Relaxed structures: Pnma GeSe(001) on Cc Ga2Se3(010)

2 cells of GeSe(001) on 2 of Ga2Se3(010), with [010] along [101]; the film is strained by +2.7% and −0.6% in the plane and −1.9% along its normal. The learned potential PET-MAD placed the film on the substrate, for up to three pairs of terminations. DFT then relaxed up to 6 Å on each side of the interface, with the rest of the substrate held and the rest of the film rigid, and the same atoms of each slab alone.

The interface (32 Ga, 40 Ge and 88 Se atoms), relaxed in r2SCAN+rVV10:
160
Lattice="4.5158 6.3271 0 -8.7997 6.3271 0 0 0 60.48" pbc="T T F"
Se -4.457 5.337 7.169
Se 2.2 5.337 7.169
Se 0.116 2.292 7.321
Se -2.026 8.619 7.321
Ga -2.509 6.401 7.776
Ga 4.149 6.401 7.776
Ga -5.377 6.078 9.237
Ga 1.281 6.078 9.237
Se -5.508 8.562 9.154
Se 1.149 8.563 9.154
Ga -1.055 2.98 9.257
Ga -3.197 9.307 9.257
Se -1.085 5.409 9.442
Se -3.227 11.736 9.442
Ga -4.388 3.164 11.18
Ga -6.529 9.491 11.18
Se 0.042 2.112 11.271
Se -4.313 5.493 11.253
Se 2.345 5.493 11.253
Se -2.1 8.439 11.271
Se -7.608 5.497 13.134
Se -0.95 5.497 13.134
Se -5.435 8.437 13.114
Se 1.223 8.437 13.114
Ga -1.078 3.166 13.178
Ga -3.22 9.493 13.178
Se -4.448 5.426 14.996
Se 2.21 5.426 14.996
Ga -2.104 6.135 15.071
Ga -6.504 9.298 15.143
Ga 0.154 9.298 15.143
Ga -4.246 12.462 15.071
Se -0.048 2.263 15.218
Se -2.19 8.59 15.218
Ga -5.478 6.329 17.036
Ga 1.18 6.329 17.036
Se -3.208 2.333 17.08
Se -1.035 5.274 17.1
Se -5.35 8.66 17.08
Se -3.177 11.601 17.1
Se -4.364 5.274 18.947
Se 2.294 5.274 18.947
Se 0.121 2.333 18.967
Ga -2.149 6.329 19.011
Ga 4.509 6.329 19.011
Se -2.021 8.66 18.967
Se -5.519 8.59 20.829
Se 1.139 8.59 20.829
Ga -1.033 2.971 20.904
Ga -3.175 9.298 20.904
Ga -5.433 6.135 20.976
Ga 1.225 6.135 20.976
Se -1.119 5.426 21.051
Se -3.261 11.754 21.051
Se 0.036 2.11 22.933
Ga 2.251 3.166 22.869
Se -4.279 5.497 22.913
Se 2.379 5.497 22.913
Se -2.106 8.437 22.933
Ga 0.109 9.493 22.869
Se -0.908 5.475 24.783
Se -5.453 8.448 24.799
Se 1.248 8.423 24.774
Ga -3.241 9.524 24.821
Se -3.177 11.854 24.788
Ga -1.034 3.146 24.879
Se -4.474 5.443 26.55
Ga -2.123 6.101 26.685
Ga 0.101 9.353 26.706
Se 2.307 5.374 26.761
Se -2.208 8.582 26.82
Se -0.04 2.234 26.948
Ga -6.5 9.235 26.888
Ga -4.088 12.411 26.886
Ga 0.786 6.41 28.272
Ga -5.497 6.165 28.651
Se 1.165 8.669 28.733
Se -1.251 5.441 28.834
Se -5.295 8.539 28.792
Se -3.167 11.602 28.903
Ge -1.847 8.344 30.428
Ge -4.362 5.368 30.813
Se -2.516 4.037 31.768
Se -0.114 7.115 31.853
Se -3.847 7.459 31.991
Se -1.65 10.546 32.012
Ge -5.982 8.929 32.328
Ge -3.72 12.095 32.328
Ge -1.604 5.806 33.507
Ge 0.626 8.94 33.516
Se 0.401 4.311 34.006
Se -6.899 7.204 34.022
Se 2.692 7.522 34.01
Se -4.641 10.355 34.02
Ge -4.846 5.731 34.608
Ge -2.582 8.886 34.634
Ge -0.492 2.597 35.727
Ge 1.761 5.764 35.682
Se -2.513 4.038 36.343
Se -0.255 7.202 36.343
Se -3.955 7.477 36.292
Se -1.696 10.647 36.285
Ge -5.983 8.926 36.81
Ge -3.725 12.089 36.81
Ge -1.585 5.758 38.033
Ge 0.672 8.922 38.033
Se -6.909 7.204 38.498
Se -4.651 10.368 38.498
Se 0.444 4.325 38.59
Se 2.702 7.489 38.59
Ge -4.876 5.776 39.047
Ge -2.618 8.939 39.047
Ge -0.479 2.605 40.275
Ge 1.779 5.769 40.275
Se -3.955 7.492 40.735
Se -1.697 10.656 40.735
Se -2.513 4.038 40.825
Se -0.255 7.202 40.825
Ge -5.983 8.926 41.292
Ge -3.725 12.089 41.292
Ge -1.585 5.758 42.515
Ge 0.672 8.922 42.515
Se -6.909 7.204 42.98
Se -4.651 10.368 42.98
Se 0.444 4.325 43.072
Se 2.702 7.489 43.072
Ge -4.876 5.776 43.529
Ge -2.618 8.939 43.529
Ge -0.479 2.605 44.757
Ge 1.779 5.769 44.757
Se -3.955 7.492 45.217
Se -1.697 10.656 45.217
Se -2.513 4.038 45.307
Se -0.255 7.202 45.307
Ge -5.983 8.926 45.774
Ge -3.725 12.089 45.774
Ge -1.585 5.758 46.997
Ge 0.672 8.922 46.997
Se -6.909 7.204 47.462
Se -4.651 10.368 47.462
Se 0.444 4.325 47.554
Se 2.702 7.489 47.554
Ge -4.89 5.775 48.089
Ge -2.632 8.939 48.089
Ge -0.424 2.558 49.217
Ge 1.834 5.722 49.217
Se -2.476 4.016 49.844
Se -0.218 7.18 49.844
Se -3.969 7.501 49.761
Se -1.711 10.665 49.761
Ge -5.981 8.94 50.37
Ge -3.723 12.104 50.37
Ge -1.582 5.763 51.49
Ge 0.676 8.926 51.49
Se 0.497 4.278 51.957
Se -6.811 7.147 52.033
Se 2.755 7.441 51.957
Se -4.553 10.311 52.033
Ge 0.191 2.104 53.296
Ge 2.449 5.268 53.296

The strained slab of Pnma GeSe(001) alone (40 Ge and 40 Se atoms), relaxed in r2SCAN+rVV10:
80
Lattice="4.5158 6.3271 0 -8.7997 6.3271 0 0 0 35.84" pbc="T T F"
Ge -4.221 5.268 6.563
Ge -1.963 8.433 6.563
Se -2.422 3.976 7.809
Se -0.165 7.141 7.808
Se -3.889 7.421 7.935
Se -1.631 10.585 7.935
Ge -5.977 8.918 8.342
Ge -3.72 12.082 8.341
Ge -1.589 5.767 9.493
Ge 0.669 8.931 9.493
Se 0.43 4.32 10.042
Se -6.895 7.186 10.009
Se 2.688 7.484 10.042
Se -4.637 10.349 10.009
Ge -4.825 5.709 10.599
Ge -2.567 8.873 10.598
Ge -0.493 2.592 11.737
Ge 1.765 5.755 11.737
Se -3.955 7.474 12.269
Se -1.698 10.637 12.269
Se -2.513 4.029 12.359
Se -0.255 7.193 12.359
Ge -5.982 8.917 12.826
Ge -3.724 12.081 12.826
Ge -1.585 5.75 14.049
Ge 0.673 8.913 14.049
Se -6.908 7.196 14.514
Se -4.65 10.36 14.514
Se 0.445 4.316 14.606
Se 2.703 7.48 14.606
Ge -4.875 5.767 15.063
Ge -2.618 8.931 15.063
Ge -0.479 2.597 16.291
Ge 1.779 5.76 16.291
Se -2.513 4.029 16.841
Se -0.255 7.193 16.841
Se -3.954 7.484 16.751
Se -1.696 10.647 16.751
Ge -5.982 8.917 17.308
Ge -3.724 12.081 17.308
Ge -1.585 5.75 18.531
Ge 0.673 8.913 18.531
Se -6.908 7.196 18.995
Se -4.65 10.36 18.995
Se 0.445 4.316 19.088
Se 2.703 7.48 19.088
Ge -4.875 5.767 19.545
Ge -2.618 8.931 19.545
Ge -0.479 2.597 20.773
Ge 1.779 5.76 20.773
Se -3.954 7.484 21.233
Se -1.696 10.647 21.233
Se -2.513 4.029 21.323
Se -0.255 7.193 21.323
Ge -5.982 8.917 21.79
Ge -3.724 12.081 21.79
Ge -1.585 5.75 23.013
Ge 0.673 8.913 23.013
Se -6.908 7.196 23.477
Se -4.65 10.36 23.477
Se 0.445 4.316 23.57
Se 2.703 7.48 23.57
Ge -4.889 5.767 24.105
Ge -2.631 8.93 24.105
Ge -0.423 2.55 25.233
Ge 1.835 5.713 25.233
Se -3.968 7.493 25.777
Se -1.71 10.656 25.777
Se -2.475 4.008 25.86
Se -0.217 7.171 25.86
Ge -5.98 8.932 26.386
Ge -3.722 12.095 26.386
Ge -1.581 5.754 27.506
Ge 0.677 8.918 27.506
Se 0.498 4.269 27.973
Se -6.811 7.138 28.049
Se 2.756 7.433 27.973
Se -4.553 10.302 28.049
Ge 0.192 2.096 29.312
Ge 2.45 5.26 29.312
